Relaxed structures from a DFT study of an ordered monolayer of the alcohol C18H38O (R-OH → RO* + H*, R = octadecyl, H* on a surface anion) on bare Cu2O(111)

They can include metastable forms, forms that only their symmetry keeps from distorting, and reference structures, such as a clean host or a free molecule. Many lattices were held, and may come from another functional. Learned potentials proposed many of the starting structures, and made any amorphous part.

A slab (54 C, 32 Cu, 114 H and 19 O atoms), relaxed in rev-vdW-DF2 with the first 24 atoms held:
219
Lattice="0 10.3618 0 -5.9824 0 0 0 0 54" pbc="T T F"
O -2.482 1.739 1
O -5.474 6.92 1
Cu -1.04 2.603 1.627
Cu -4.031 7.784 1.627
Cu -2.604 0.077 1.687
Cu -3.858 2.662 1.716
Cu -5.595 5.258 1.687
Cu -0.867 7.843 1.716
O -5.477 3.472 2.111
O -2.486 8.653 2.111
Cu -2.011 4.684 2.224
Cu -5.002 9.865 2.224
O -0.15 0.395 3.472
O -3.141 5.576 3.472
Cu -5.933 3.676 3.914
Cu -2.941 8.857 3.914
Cu -4.649 1.229 4.211
Cu -1.657 1.218 4.158
Cu -4.649 6.399 4.158
Cu -1.658 6.41 4.211
Cu -3.211 3.872 4.252
Cu -0.219 9.053 4.252
O -3.14 2.11 4.836
O -0.149 7.291 4.836
O -0.228 3.863 5.778
O -3.227 8.989 5.776
Cu -0.221 2.135 6.517
Cu -1.717 4.718 6.545
Cu -4.707 9.872 6.503
Cu -1.742 9.867 6.512
Cu -4.722 4.707 6.563
Cu -3.223 7.286 6.571
Cu -3.164 2.131 6.669
Cu -0.227 7.259 6.682
O -0.231 0.378 7.198
O -3.22 5.56 7.309
O -3.167 2.2 8.506
O -0.303 7.278 8.533
Cu -4.698 3.146 8.944
Cu -1.622 3.16 8.898
Cu -4.752 8.246 8.904
Cu -1.843 8.234 8.949
Cu -3.252 0.406 8.972
Cu -0.212 0.654 9.037
Cu -0.214 5.498 9.076
Cu -3.064 5.566 9.182
O -3.309 9.08 9.692
O -0.172 3.82 9.856
H -0.25 2.339 10.748
O -0.345 1.335 10.837
O -2.911 5.761 11.091
H -3.585 8.546 11.109
H -3.206 6.648 11.513
H -2.27 3.881 11.606
H -0.216 5.078 11.969
O -3.617 8.102 12.04
H -5.626 10.139 11.982
C -5.892 0.837 12.123
H -3.813 1.436 12.107
C -2.368 4.866 12.091
H -1.574 8.482 12.281
H -4.94 2.71 12.621
C -4.728 1.626 12.701
C -1.03 5.336 12.669
H -1.038 6.438 12.742
H -2.662 9.821 12.716
H -0.776 0.889 12.81
C -2.545 8.721 12.767
H -3.12 4.778 12.897
H -0.717 3.643 14.007
C -0.773 4.749 14.063
H -4.457 0.136 14.247
C -4.533 1.238 14.168
H -4.606 5 14.155
H -2.525 7.154 14.247
C -2.532 8.259 14.211
H -2.4 1.59 14.296
H -0.395 8.521 14.399
H -5.444 1.514 14.735
H -1.646 4.968 14.711
C -5.495 5.293 14.743
H -5.516 6.4 14.716
H -3.465 8.576 14.712
C -3.32 1.869 14.847
H -3.387 2.972 14.785
C -1.314 8.813 14.947
H -1.338 9.919 14.924
H -5.305 3.716 16.22
C -5.329 4.822 16.191
C -3.194 1.441 16.309
H -3.18 5.063 16.323
H -3.187 0.335 16.365
H -1.191 7.239 16.428
C -1.203 8.346 16.395
H -1.049 1.67 16.461
H -5.043 8.583 16.525
H -0.244 5.116 16.772
H -4.095 6.483 16.838
H -4.1 1.761 16.86
C -4.082 5.377 16.885
C -1.955 1.989 17.014
H -1.96 3.095 16.97
H -2.108 8.654 16.955
C -5.943 8.893 17.093
H -5.955 9.999 17.055
C -3.944 4.931 18.345
H -3.945 3.825 18.393
H -1.862 0.428 18.511
C -1.845 1.535 18.469
H -1.792 5.143 18.478
C -5.809 8.435 18.541
H -5.678 1.717 18.614
H -5.805 7.328 18.58
H -3.661 8.654 18.659
H -4.84 5.255 18.91
H -2.743 1.869 19.025
C -2.69 5.467 19.043
H -2.687 6.573 19.002
H -0.575 3.158 19.134
H -0.722 8.753 19.111
C -0.592 2.051 19.174
C -4.557 8.972 19.229
H -4.559 10.079 19.191
H -2.574 3.904 20.54
C -2.559 5.01 20.499
C -0.479 1.592 20.626
H -0.405 5.193 20.635
H -0.504 0.485 20.667
H -4.43 7.404 20.713
C -4.425 8.511 20.677
H -4.309 1.755 20.762
H -2.275 8.71 20.808
H -3.451 5.342 21.066
H -1.372 1.932 21.188
C -1.299 5.527 21.199
H -1.282 6.633 21.162
H -5.32 8.833 21.245
C -5.2 2.099 21.325
H -5.173 3.205 21.281
H -3.163 10.143 21.337
C -3.171 9.036 21.373
H -1.204 3.959 22.694
C -1.175 5.066 22.654
H -5.124 0.537 22.823
C -5.086 1.644 22.779
H -5.001 5.214 22.786
C -3.055 8.568 22.821
H -2.93 1.779 22.915
H -3.082 7.462 22.852
H -0.901 8.727 22.958
H -2.062 5.408 23.223
H -5.973 1.996 23.342
H -5.854 6.67 23.312
H -3.776 3.242 23.429
C -5.888 5.564 23.352
H -3.945 8.908 23.387
C -3.817 2.137 23.475
C -1.793 9.065 23.524
H -1.763 10.171 23.497
H -5.822 3.998 24.848
C -5.769 5.104 24.806
C -3.713 1.68 24.931
H -3.611 5.201 24.936
H -3.776 0.575 24.974
H -1.74 7.48 24.995
C -1.686 8.586 24.97
H -1.555 1.765 25.073
H -5.513 8.681 25.112
H -0.665 5.467 25.376
H -4.592 2.054 25.493
C -4.489 5.575 25.5
H -4.428 6.68 25.455
H -2.568 8.943 25.538
C -2.434 2.142 25.632
H -2.367 3.246 25.59
H -0.351 10.155 25.636
C -0.412 9.05 25.673
H -4.459 4.014 27
C -4.384 5.118 26.956
H -2.429 0.575 27.124
C -2.347 1.678 27.086
H -2.224 5.178 27.093
C -0.319 8.583 27.125
H -0.189 1.718 27.246
H -0.394 7.479 27.162
H -4.146 8.638 27.269
H -5.256 5.502 27.521
H -3.223 2.065 27.643
H -3.018 6.67 27.61
C -3.098 5.566 27.653
H -1.196 8.964 27.685
C -1.066 2.114 27.797
H -0.975 3.217 27.754
C -5.02 9.031 27.826
H -4.939 10.134 27.772
H -3.091 4.004 29.147
C -3.003 5.105 29.11
H -1.098 0.552 29.288
C -0.993 1.652 29.254
H -0.828 5.144 29.265
H -5.033 7.484 29.338
C -4.93 8.585 29.285
H -4.801 1.666 29.422
H -2.775 8.589 29.395
H -3.873 5.496 29.672
H -1.861 2.056 29.809
C -1.709 5.542 29.796
H -1.614 6.64 29.811
H -5.79 8.996 29.851
H -3.523 10.104 29.905
C -5.681 2.067 29.953
H -5.577 3.164 29.981
C -3.627 9.005 29.965
H -1.659 5.186 30.837
H -5.641 1.699 30.99
C -3.539 8.56 31.424
H -3.631 7.465 31.511
H -2.581 8.853 31.881
H -4.348 9.01 32.022

A slab (54 C, 32 Cu, 114 H and 19 O atoms), relaxed in rev-vdW-DF2 with the first 24 atoms held:
219
Lattice="0 10.3618 0 -5.9824 0 0 0 0 54" pbc="T T F"
O -2.482 1.739 1
O -5.474 6.92 1
Cu -1.04 2.603 1.627
Cu -4.031 7.784 1.627
Cu -2.604 0.077 1.687
Cu -3.858 2.662 1.716
Cu -5.595 5.258 1.687
Cu -0.867 7.843 1.716
O -5.477 3.472 2.111
O -2.486 8.653 2.111
Cu -2.011 4.684 2.224
Cu -5.002 9.865 2.224
O -0.15 0.395 3.472
O -3.141 5.576 3.472
Cu -5.933 3.676 3.914
Cu -2.941 8.857 3.914
Cu -4.649 1.229 4.211
Cu -1.657 1.218 4.158
Cu -4.649 6.399 4.158
Cu -1.658 6.41 4.211
Cu -3.211 3.872 4.252
Cu -0.219 9.053 4.252
O -3.14 2.11 4.836
O -0.149 7.291 4.836
O -0.232 3.822 5.776
O -3.23 9.04 5.773
Cu -4.727 4.701 6.512
Cu -1.71 4.712 6.508
Cu -3.221 7.332 6.538
Cu -4.713 9.881 6.542
Cu -1.74 9.876 6.54
Cu -0.229 2.108 6.554
Cu -3.198 2.102 6.67
Cu -0.212 7.299 6.687
O -3.219 5.585 7.202
O -0.237 0.362 7.267
O -3.239 2.167 8.508
O -0.257 7.33 8.541
Cu -4.782 3.13 8.892
Cu -1.691 3.139 8.866
Cu -3.252 0.391 9.045
Cu -0.264 5.529 9.032
Cu -4.688 8.276 8.956
Cu -1.791 8.259 9.035
Cu -0.24 0.661 9.108
Cu -3.19 5.507 9.062
O -0.248 3.843 9.799
O -3.249 9.087 9.814
H -0.277 2.414 10.77
O -0.346 1.411 10.891
O -3.354 5.552 10.957
H -3.592 8.55 11.247
H -3.584 6.475 11.352
H -2.553 3.736 11.473
H -0.611 5.115 11.852
O -3.954 7.851 11.911
C -2.738 4.713 11.952
H -5.797 10.237 12.133
C -0.03 0.953 12.221
H -3.914 1.466 12.298
C -1.459 5.311 12.533
H -1.576 6.408 12.576
H -5.019 2.8 12.687
H -0.936 1.073 12.85
C -4.848 1.716 12.837
H -3.483 4.561 12.757
H -1.629 8.41 13.171
C -3.77 8.075 13.304
H -2.569 9.878 13.496
H -4.65 8.615 13.71
C -2.497 8.8 13.733
H -3.777 7.076 13.776
H -1.017 3.693 13.926
C -1.176 4.789 13.943
H -5.042 5.221 14.051
C -4.72 1.419 14.335
H -4.619 0.329 14.491
H -2.605 1.851 14.522
H -0.102 6.57 14.51
H -2.073 4.952 14.574
C -5.965 5.474 14.607
H -5.663 1.708 14.84
H -3.659 3.224 14.875
C -3.555 2.132 15.019
C -2.306 8.578 15.237
H -2.221 7.488 15.418
H -0.18 8.971 15.353
H -1.191 0.004 15.757
H -3.227 8.892 15.769
C -1.107 9.269 15.879
C -5.795 5.12 16.083
H -5.682 4.025 16.196
H -3.674 5.534 16.241
C -3.458 1.824 16.515
H -0.744 5.382 16.626
H -4.71 6.918 16.611
H -3.382 0.729 16.66
H -1.338 2.214 16.717
C -4.615 5.823 16.752
H -4.403 2.126 17.01
H -2.364 3.605 17.081
C -2.284 2.509 17.215
C -0.983 8.922 17.364
H -0.915 7.822 17.474
H -4.838 9.265 17.559
H -5.834 0.311 17.946
H -1.918 9.216 17.883
C -5.775 9.574 18.064
C -4.497 5.513 18.243
H -4.424 4.417 18.385
H -2.372 5.885 18.42
C -2.192 2.182 18.706
H -2.125 1.084 18.837
H -5.434 5.819 18.751
H -3.382 7.287 18.79
H -0.068 2.545 18.914
C -3.31 6.19 18.926
H -3.134 2.486 19.205
H -1.077 3.945 19.288
C -1.011 2.847 19.413
C -5.688 9.224 19.549
H -5.63 8.124 19.666
H -3.562 9.564 19.765
H -4.56 0.612 20.14
H -0.646 9.53 20.051
C -4.503 9.874 20.261
C -3.213 5.865 20.415
H -3.153 4.767 20.546
H -1.086 6.213 20.614
C -0.925 2.507 20.901
H -4.151 6.175 20.917
H -0.865 1.408 21.024
H -2.086 7.621 20.992
H -4.781 2.852 21.121
C -2.026 6.522 21.115
H -1.866 2.814 21.4
H -5.781 4.26 21.494
C -5.724 3.161 21.615
C -4.426 9.53 21.748
H -4.37 8.431 21.869
H -2.3 9.87 21.97
H -5.368 9.839 22.243
H -3.298 0.918 22.343
C -3.243 10.18 22.464
C -1.941 6.179 22.602
H -1.885 5.079 22.721
H -5.797 6.517 22.82
C -5.649 2.816 23.103
H -2.882 6.486 23.102
H -5.598 1.716 23.223
H -0.812 7.926 23.201
H -3.522 3.149 23.331
C -0.757 6.826 23.317
H -0.609 3.127 23.597
H -4.517 4.559 23.709
C -4.466 3.459 23.824
C -3.171 9.834 23.95
H -3.118 8.734 24.069
H -1.045 10.169 24.181
H -4.114 10.144 24.443
H -2.042 1.217 24.557
C -1.989 0.117 24.673
C -0.685 6.473 24.802
H -0.636 5.372 24.915
H -4.541 6.797 25.042
C -4.399 3.107 25.31
H -1.629 6.782 25.295
H -4.349 2.006 25.425
H -5.533 8.211 25.416
C -5.486 7.111 25.529
H -2.272 3.433 25.553
H -5.343 3.417 25.801
H -3.266 4.846 25.927
C -3.219 3.746 26.04
C -1.926 10.124 26.158
H -1.88 9.023 26.27
H -5.781 0.076 26.414
H -2.871 0.074 26.647
H -0.786 1.496 26.776
C -0.746 0.396 26.893
C -5.432 6.753 27.014
H -5.392 5.653 27.125
H -3.305 7.068 27.267
C -3.165 3.389 27.525
H -0.394 7.07 27.499
H -3.126 2.288 27.637
H -4.292 8.483 27.646
H -1.037 3.696 27.784
C -4.251 7.382 27.753
H -4.11 3.706 28.01
H -2.019 5.116 28.156
C -1.984 4.015 28.266
C -0.708 0.041 28.379
H -0.676 9.302 28.492
H -4.565 0.317 28.683
H -1.657 0.364 28.851
H -5.532 1.762 28.995
C -5.517 0.664 29.132
C -4.201 7.015 29.236
H -4.168 5.914 29.336
H -2.058 7.313 29.512
H -5.143 7.334 29.721
C -1.941 3.651 29.75
H -1.922 2.55 29.85
H -3.042 8.737 29.911
H -5.778 3.929 30.03
C -3.011 7.637 29.965
H -2.879 3.982 30.233
H -0.769 5.356 30.446
C -0.746 4.255 30.486
C -5.518 0.34 30.627
H -5.518 9.604 30.761
H -3.376 0.59 30.96
H -2.989 7.352 31.029
H -0.481 0.7 31.074
H -4.335 2.05 31.287
C -4.333 0.951 31.373
H -0.727 3.956 31.546
H -4.351 0.697 32.443

A slab (54 C, 32 Cu, 114 H and 19 O atoms), relaxed in rev-vdW-DF2 with the first 24 atoms held:
219
Lattice="0 10.3618 0 -5.9824 0 0 0 0 54" pbc="T T F"
O -2.482 1.739 1
O -5.474 6.92 1
Cu -1.04 2.603 1.627
Cu -4.031 7.784 1.627
Cu -2.604 0.077 1.687
Cu -3.858 2.662 1.716
Cu -5.595 5.258 1.687
Cu -0.867 7.843 1.716
O -5.477 3.472 2.111
O -2.486 8.653 2.111
Cu -2.011 4.684 2.224
Cu -5.002 9.865 2.224
O -0.15 0.395 3.472
O -3.141 5.576 3.472
Cu -5.933 3.676 3.914
Cu -2.941 8.857 3.914
Cu -4.649 1.229 4.211
Cu -1.657 1.218 4.158
Cu -4.649 6.399 4.158
Cu -1.658 6.41 4.211
Cu -3.211 3.872 4.252
Cu -0.219 9.053 4.252
O -3.14 2.11 4.836
O -0.149 7.291 4.836
O -0.234 3.864 5.776
O -3.228 8.993 5.775
Cu -0.224 2.138 6.519
Cu -1.723 4.721 6.543
Cu -4.707 9.876 6.504
Cu -1.743 9.869 6.509
Cu -4.729 4.707 6.559
Cu -3.227 7.291 6.569
Cu -3.171 2.136 6.669
Cu -0.23 7.262 6.681
O -0.233 0.38 7.193
O -3.228 5.563 7.301
O -3.176 2.21 8.505
O -0.306 7.283 8.532
Cu -4.709 3.148 8.948
Cu -1.63 3.177 8.885
Cu -1.845 8.242 8.941
Cu -4.751 8.25 8.887
Cu -3.256 0.415 8.968
Cu -0.24 0.666 9.029
Cu -0.217 5.501 9.07
Cu -3.063 5.573 9.17
O -3.313 9.088 9.679
O -0.181 3.827 9.856
H -0.29 2.346 10.737
O -0.405 1.344 10.823
O -2.888 5.776 11.074
H -3.619 8.542 11.088
H -3.217 6.651 11.496
H -2.279 3.885 11.59
H -5.69 10.13 11.945
H -3.844 1.389 12.047
H -0.21 5.062 11.951
O -3.655 8.093 12.015
C -5.934 0.832 12.096
C -2.363 4.871 12.075
H -1.607 8.448 12.242
H -4.937 2.686 12.579
C -4.746 1.597 12.655
C -1.019 5.322 12.655
H -1.016 6.423 12.74
C -2.57 8.694 12.739
H -2.675 9.795 12.7
H -0.804 0.895 12.8
H -3.119 4.795 12.878
H -0.724 3.611 13.975
C -0.766 4.717 14.042
C -4.539 1.202 14.117
H -4.597 4.94 14.118
H -4.485 0.099 14.191
H -2.399 1.511 14.215
H -2.572 7.108 14.195
C -2.554 8.214 14.176
H -0.411 8.418 14.351
H -5.437 1.496 14.696
H -3.351 2.911 14.724
H -1.633 4.941 14.695
C -5.477 5.237 14.718
H -5.484 6.344 14.706
H -3.477 8.544 14.689
C -3.305 1.806 14.779
C -1.318 8.729 14.908
H -1.313 9.835 14.896
C -3.17 1.365 16.236
H -5.309 3.637 16.173
C -5.303 4.744 16.158
H -3.203 0.259 16.285
H -3.146 4.918 16.259
C -1.216 8.243 16.349
H -1.016 1.511 16.359
H -1.252 7.137 16.372
H -5.046 8.377 16.465
H -4.055 1.715 16.803
H -0.199 5.056 16.756
C -4.029 5.253 16.839
H -4.009 6.36 16.804
C -1.902 1.86 16.926
H -1.865 2.966 16.891
H -2.101 8.586 16.92
C -5.927 8.727 17.04
H -5.886 9.833 17.008
H -3.927 3.68 18.325
C -3.886 4.786 18.29
H -1.86 0.283 18.406
C -1.794 1.388 18.374
H -1.727 4.91 18.398
H -5.619 1.467 18.501
H -5.866 7.15 18.518
C -5.808 8.255 18.485
H -3.652 8.346 18.585
H -2.669 1.757 18.945
H -4.761 5.137 18.872
H -2.557 6.37 18.944
H -0.444 2.943 19.04
C -2.603 5.265 18.976
C -0.512 1.839 19.07
H -0.697 8.62 19.063
H -4.459 9.822 19.125
C -4.521 8.717 19.163
C -2.476 4.79 20.425
H -0.49 0.256 20.547
C -0.411 1.361 20.517
H -2.538 3.685 20.455
H -0.315 4.872 20.539
H -4.235 1.417 20.639
H -4.48 7.143 20.644
C -4.405 8.247 20.609
H -2.248 8.311 20.71
H -3.346 5.155 21.006
H -1.282 1.74 21.088
C -1.187 5.242 21.115
H -1.12 6.347 21.087
C -5.105 1.797 21.212
H -5.027 2.901 21.182
H -5.272 8.626 21.187
C -3.113 8.691 21.288
H -3.037 9.796 21.254
H -1.148 3.658 22.592
C -1.071 4.762 22.564
H -5.092 0.216 22.69
C -5.004 1.319 22.659
H -4.893 4.816 22.682
C -3.002 8.217 22.734
H -2.844 1.355 22.775
H -3.087 7.113 22.766
H -0.844 8.259 22.839
H -1.938 5.139 23.142
H -5.869 1.707 23.233
H -5.68 6.302 23.226
C -3.709 1.745 23.349
H -3.619 2.848 23.316
C -5.761 5.198 23.256
H -3.866 8.602 23.312
C -1.707 8.648 23.416
H -1.621 9.751 23.382
H -5.744 3.618 24.737
C -5.653 4.721 24.705
H -3.706 0.167 24.831
C -3.609 1.27 24.797
H -3.492 4.745 24.824
H -1.449 1.282 24.922
H -1.699 7.071 24.897
C -1.602 8.174 24.863
H -5.426 8.186 24.975
H -0.533 5.111 25.282
H -4.471 1.665 25.371
H -2.209 2.787 25.45
C -4.354 5.142 25.395
H -4.258 6.245 25.359
H -2.462 8.569 25.439
C -2.311 1.685 25.489
C -0.302 8.591 25.546
H -0.2 9.693 25.503
C -4.257 4.671 26.847
C -2.226 1.217 26.941
H -4.363 3.57 26.883
H -2.335 0.116 26.978
H -2.096 4.67 26.972
H -0.318 7.028 27.041
C -0.207 8.129 26.999
H -0.067 1.205 27.085
H -4.033 8.111 27.112
H -5.115 5.075 27.418
H -3.088 1.624 27.505
C -2.956 5.078 27.539
H -2.846 6.179 27.503
C -0.929 1.62 27.643
H -0.813 2.721 27.601
H -1.063 8.541 27.568
H -4.767 9.635 27.619
C -4.885 8.536 27.679
H -2.983 3.507 29.023
C -2.868 4.606 28.992
H -0.989 0.056 29.131
C -0.858 1.154 29.098
H -0.692 4.585 29.141
C -4.788 8.093 29.138
H -4.929 6.997 29.199
H -2.633 8.02 29.21
H -4.665 1.11 29.253
H -3.725 5.015 29.56
H -1.711 1.578 29.66
C -1.56 5.006 29.675
H -1.436 6.101 29.691
H -5.621 8.538 29.716
H -3.317 9.564 29.721
C -5.531 1.535 29.788
H -5.398 2.629 29.815
C -3.459 8.47 29.792
H -1.517 4.649 30.716
H -5.494 1.167 30.826
H -3.469 6.941 31.349
C -3.357 8.033 31.252
H -2.385 8.309 31.691
H -4.146 8.504 31.861

A slab (32 Cu and 16 O atoms), relaxed in rev-vdW-DF2 with the first 24 atoms held:
48
Lattice="0 10.3618 0 -5.9824 0 0 0 0 54" pbc="T T F"
O -2.482 1.739 1
O -5.474 6.92 1
Cu -1.04 2.603 1.627
Cu -4.031 7.784 1.627
Cu -2.604 0.077 1.687
Cu -3.858 2.662 1.716
Cu -5.595 5.258 1.687
Cu -0.867 7.843 1.716
O -5.477 3.472 2.111
O -2.486 8.653 2.111
Cu -2.011 4.684 2.224
Cu -5.002 9.865 2.224
O -0.15 0.395 3.472
O -3.141 5.576 3.472
Cu -5.933 3.676 3.914
Cu -2.941 8.857 3.914
Cu -4.649 1.229 4.211
Cu -1.657 1.218 4.158
Cu -4.649 6.399 4.158
Cu -1.658 6.41 4.211
Cu -3.211 3.872 4.252
Cu -0.219 9.053 4.252
O -3.14 2.11 4.836
O -0.149 7.291 4.836
O -0.201 3.875 5.763
O -3.185 9.036 5.767
Cu -0.192 2.11 6.38
Cu -1.732 4.753 6.384
Cu -4.679 4.714 6.493
Cu -3.161 7.322 6.515
Cu -4.696 9.887 6.452
Cu -1.697 9.898 6.502
Cu -2.929 2.2 6.704
Cu -0.056 7.334 6.691
O -0.195 0.405 7.174
O -3.204 5.592 7.216
Cu -5.107 1.198 8.536
O -2.476 2.386 8.539
O -5.877 7.438 8.549
Cu -2.095 5.587 8.775
Cu -4.353 8.429 8.949
Cu -2.747 0.595 8.996
Cu -1.516 8.252 8.96
Cu -0.913 3.255 9.101
Cu -3.994 3.259 9.163
Cu -5.692 5.706 9.168
O -2.885 9.258 9.619
O -5.45 4.059 9.895

A slab (18 C, 16 Cu, 38 H and 9 O atoms), relaxed in rev-vdW-DF2 with the first 12 atoms held:
81
Lattice="2.9912 -5.1809 0 2.9912 5.1809 0 0 0 54" pbc="T T F"
O 3.5 1.739 1
Cu 1.951 -2.578 1.627
Cu 3.378 0.077 1.687
Cu 2.124 2.662 1.716
O 3.496 -1.709 2.111
Cu 0.98 -0.497 2.224
O 2.842 -4.786 3.472
Cu 3.041 -1.505 3.914
Cu 1.334 1.229 4.211
Cu 4.325 1.218 4.158
Cu 2.772 3.872 4.252
O 2.842 2.11 4.836
O 2.755 -1.355 5.772
Cu 2.763 -3.065 6.537
Cu 1.274 -0.493 6.525
Cu 4.25 -0.496 6.519
Cu 2.782 2.083 6.679
O 5.757 0.377 7.231
O 2.705 2.056 8.525
Cu 4.082 -2.283 8.918
Cu 2.631 0.23 8.9
Cu 4.262 2.952 9.048
Cu 5.473 0.237 9.066
O 2.727 -1.386 9.807
H 4.073 -0.641 10.776
O 4.873 -0.042 10.898
H 1.442 0.666 11.271
H 3.246 3.692 11.586
C 2.786 4.639 11.927
C 0.85 0.51 12.195
H 3.341 -3.71 12.42
H 5.172 -0.738 12.83
H 3.477 1.331 12.804
H 2.283 -0.844 13.089
C 1.774 0.106 13.344
C 2.818 1.172 13.68
H 2.304 2.138 13.858
H 1.168 -0.103 14.248
H 2.391 -3.164 14.38
H 4.15 -0.161 14.752
C 3.658 0.819 14.908
C 4.716 1.867 15.252
H 4.222 2.844 15.423
H 2.987 0.679 15.779
H 4.303 -2.502 15.937
H 3.052 -4.66 16.309
C 2.567 -3.677 16.475
C 3.635 -2.637 16.811
H 3.151 -1.653 16.973
H 4.892 1.365 17.35
H 3.22 3.359 17.497
H 1.966 1.199 17.876
C 1.483 2.184 18.037
C 2.554 3.223 18.372
H 5.062 -0.974 18.536
H 3.807 -3.13 18.911
H 2.142 -1.149 19.065
H 3.874 1.873 19.432
C 3.393 2.858 19.596
C 1.473 -1.287 19.938
H 0.992 -0.303 20.106
H 2.724 2.722 20.469
H 4.05 -0.485 20.651
H 2.788 -2.645 20.993
C 2.306 -1.662 21.163
C 3.376 -0.629 21.518
H 2.894 0.354 21.689
H 1.633 -1.805 22.031
H 2.949 -4.999 22.247
H 4.687 -1.992 22.568
C 4.203 -1.012 22.746
C 5.269 0.02 23.114
H 4.783 0.998 23.305
H 3.527 -1.163 23.609
H 1.88 0.823 23.843
H 3.591 3.826 24.143
C 3.113 4.806 24.333
C 1.189 0.661 24.688
H 3.722 -3.546 24.928
H 5.433 -0.529 25.198
H 1.789 0.349 25.557

A slab (18 C, 16 Cu, 38 H and 9 O atoms), relaxed in rev-vdW-DF2 with the first 12 atoms held:
81
Lattice="2.9912 -5.1809 0 2.9912 5.1809 0 0 0 54" pbc="T T F"
O 3.5 1.739 1
Cu 1.951 -2.578 1.627
Cu 3.378 0.077 1.687
Cu 2.124 2.662 1.716
O 3.496 -1.709 2.111
Cu 0.98 -0.497 2.224
O 2.842 -4.786 3.472
Cu 3.041 -1.505 3.914
Cu 1.334 1.229 4.211
Cu 4.325 1.218 4.158
Cu 2.772 3.872 4.252
O 2.842 2.11 4.836
O 2.756 -1.342 5.771
Cu 2.769 -3.056 6.532
Cu 1.279 -0.47 6.519
Cu 4.239 -0.482 6.533
Cu 2.802 2.124 6.679
O 5.752 0.381 7.229
O 2.755 2.187 8.524
Cu 1.295 -2.022 8.944
Cu 4.197 -2.002 8.878
Cu 2.762 0.378 9.013
Cu 2.837 -4.504 9.067
O 2.753 -1.29 9.81
H 2.832 -2.862 10.796
O 2.841 -3.861 10.902
H 2.511 2.022 11.229
H 1.215 -0.062 11.6
C 0.802 0.905 11.93
C 1.903 1.928 12.148
H 4.44 -2.258 12.332
H 1.51 -2.418 12.793
H 3.216 -4.431 12.86
H 3.307 0.584 13.098
C 2.797 1.54 13.327
C 3.84 2.605 13.668
H 3.33 3.573 13.84
H 2.17 1.351 14.221
H 3.429 -1.767 14.345
H 5.153 1.263 14.75
C 4.678 2.253 14.897
C 2.764 -1.893 15.221
H 2.286 -0.906 15.379
H 4.009 2.134 15.772
H 5.346 -1.088 15.903
H 4.082 -3.239 16.289
C 3.603 -2.252 16.447
C 4.677 -1.215 16.777
H 4.198 -0.228 16.933
H 2.937 -2.38 17.323
H 1.276 -0.414 17.461
H 2.997 2.618 17.851
C 2.521 3.607 18.006
C 0.607 -0.54 18.336
H 3.122 -4.732 18.494
H 4.843 -1.697 18.88
H 3.187 0.262 19.03
H 1.918 -1.891 19.405
C 1.441 -0.904 19.564
C 2.516 0.129 19.903
H 2.038 1.115 20.067
H 0.77 -1.033 20.436
H 5.093 0.932 20.614
H 3.828 -1.227 20.964
C 3.348 -0.243 21.13
C 4.418 0.791 21.482
H 3.937 1.774 21.651
H 2.674 -0.381 21.998
H 1.001 1.602 22.211
H 2.739 4.611 22.535
C 5.245 0.41 22.71
C 3.319 -3.738 23.077
H 2.834 -2.76 23.265
H 4.569 0.261 23.574
H 2.92 2.249 23.81
H 1.642 0.072 24.113
C 1.162 1.052 24.299
C 2.227 2.09 24.652
H 4.758 -2.116 24.887
H 3.48 -4.281 25.163
H 2.824 1.783 25.525

A slab (18 C, 16 Cu, 38 H and 9 O atoms), relaxed in rev-vdW-DF2 with the first 12 atoms held:
81
Lattice="2.9912 -5.1809 0 2.9912 5.1809 0 0 0 54" pbc="T T F"
O 3.5 1.739 1
Cu 1.951 -2.578 1.627
Cu 3.378 0.077 1.687
Cu 2.124 2.662 1.716
O 3.496 -1.709 2.111
Cu 0.98 -0.497 2.224
O 2.842 -4.786 3.472
Cu 3.041 -1.505 3.914
Cu 1.334 1.229 4.211
Cu 4.325 1.218 4.158
Cu 2.772 3.872 4.252
O 2.842 2.11 4.836
O 2.754 -1.351 5.771
Cu 2.77 -3.068 6.523
Cu 1.276 -0.479 6.514
Cu 4.238 -0.493 6.526
Cu 2.802 2.117 6.681
O 5.746 0.371 7.222
O 2.76 2.168 8.528
Cu 4.214 -2.027 8.923
Cu 1.295 -2.057 8.986
Cu 2.757 0.361 9.027
Cu 2.841 -4.53 9.059
O 2.759 -1.31 9.826
O 3.043 -3.887 10.875
H 2.813 -2.916 10.899
H 3.948 -0.245 11.552
H 0.458 -0.356 11.984
C 2.865 -4.611 12.118
C 4.404 0.248 12.43
H 3.838 1.185 12.602
H 3.337 -4.02 12.925
H 2.395 -1.557 13.128
H 4.885 -1.591 13.46
C 4.298 -0.67 13.652
C 2.861 -1.059 14.001
H 2.265 -0.141 14.177
H 4.768 -0.189 14.533
H 3.863 2.294 14.729
H 3.374 -2.878 15.059
C 2.768 -1.966 15.229
C 4.33 2.81 15.591
H 3.722 3.722 15.761
H 3.233 -1.455 16.096
H 2.358 0.98 16.321
H 4.86 1.003 16.66
C 4.247 1.911 16.825
C 2.818 1.5 17.185
H 2.206 2.41 17.348
H 1.715 -2.75 17.689
H 0.841 -0.318 17.912
H 3.344 -0.307 18.257
C 2.733 0.603 18.42
C 1.303 0.196 18.778
H 0.695 1.107 18.947
H 3.193 1.123 19.283
H 2.311 3.559 19.499
H 1.824 -1.618 19.84
C 1.216 -0.707 20.008
C 2.777 4.068 20.366
H 5.161 -0.201 20.541
H 1.679 -0.193 20.874
H 3.782 -2.929 21.097
H 3.297 2.248 21.417
C 2.693 3.16 21.593
C 4.255 -2.422 21.961
H 3.653 -1.51 22.14
H 3.164 3.669 22.457
H 5.257 0.959 22.7
H 1.787 0.935 23.001
C 1.188 1.848 23.187
C 2.753 -3.731 23.566
H 2.158 -2.819 23.768
H 1.668 2.353 24.047
H 3.743 -0.381 24.296
H 0.288 -0.388 24.576
C 5.671 0.52 24.778
C 4.24 0.125 25.141
H 3.636 1.012 25.393
H 3.161 -4.167 25.643
H 4.211 -0.557 26.005
